Relaxed crystal structures

K3CuS2 (R-3c), relaxed in HSEsol:
{"group": "R-3c", "cell": {"a": 8.528, "c": 16.98}, "sites": [["K", "18e", 0.2785, 0, 0.25], ["Cu", "6b", 0, 0, 0], ["S", "12c", 0, 0, 0.1248]]}

KInS2 (I4/mcm), relaxed in HSEsol:
{"group": "I4/mcm", "cell": {"a": 7.711, "c": 6.652}, "sites": [["K", "4a", 0, 0, 0.25], ["In", "4b", 0, 0.5, 0.25], ["S", "8h", 0.168, 0.668, 0]]}

KTlS2 (I4/mcm), relaxed in HSEsol:
{"group": "I4/mcm", "cell": {"a": 7.719, "c": 6.83}, "sites": [["K", "4a", 0, 0, 0.25], ["Tl", "4b", 0, 0.5, 0.25], ["S", "8h", 0.1717, 0.6717, 0]]}

KAuS2 (P4/mbm), relaxed in HSEsol:
{"group": "P4/mbm", "cell": {"a": 7.468, "c": 3.478}, "sites": [["K", "2a", 0, 0, 0], ["Au", "2d", 0, 0.5, 0], ["S", "4h", 0.1482, 0.6482, 0.5]]}

KTlS2 (I-4m2), relaxed in HSEsol:
{"group": "I-4m2", "cell": {"a": 3.901, "c": 13.783}, "sites": [["K", "2a", 0, 0, 0], ["Tl", "2c", 0, 0.5, 0.25], ["S", "4e", 0, 0, 0.3657]]}

KAuS2 (Pmmm), relaxed in HSEsol:
{"group": "Pmmm", "cell": {"a": 4.453, "b": 3.484, "c": 6.612}, "sites": [["Au", "1a", 0, 0, 0], ["K", "1d", 0.5, 0, 0.5], ["S", "2r", 0, 0.5, 0.2354]]}

KAgS2 (P4/mbm), relaxed in HSEsol:
{"group": "P4/mbm", "cell": {"a": 7.441, "c": 3.491}, "sites": [["K", "2a", 0, 0, 0], ["Ag", "2d", 0, 0.5, 0], ["S", "4h", 0.1492, 0.6492, 0.5]]}

KAuS (Cmcm), relaxed in HSEsol:
{"group": "Cmcm", "cell": {"a": 6.284, "b": 7.804, "c": 6.644}, "sites": [["Au", "4a", 0, 0, 0], ["S", "4c", 0, 0.2036, 0.25], ["K", "4c", 0, 0.6269, 0.25]]}

KAuS2 (P2/c), relaxed in HSEsol:
{"group": "P2/c", "cell": {"a": 5.901, "b": 7.069, "c": 8.183, "beta": 134.45}, "sites": [["Au", "2a", 0, 0, 0], ["K", "2f", 0.5, 0.3747, 0.25], ["S", "4g", 0.8402, 0.2531, 0.0713]]}

KAuS2 (C2/m), relaxed in HSEsol:
{"group": "C2/m", "cell": {"a": 9.681, "b": 3.526, "c": 8.493, "beta": 131.55}, "sites": [["Au", "2a", 0, 0, 0], ["K", "2d", 0, 0.5, 0.5], ["S", "4i", 0.6307, 0, 0.2414]]}
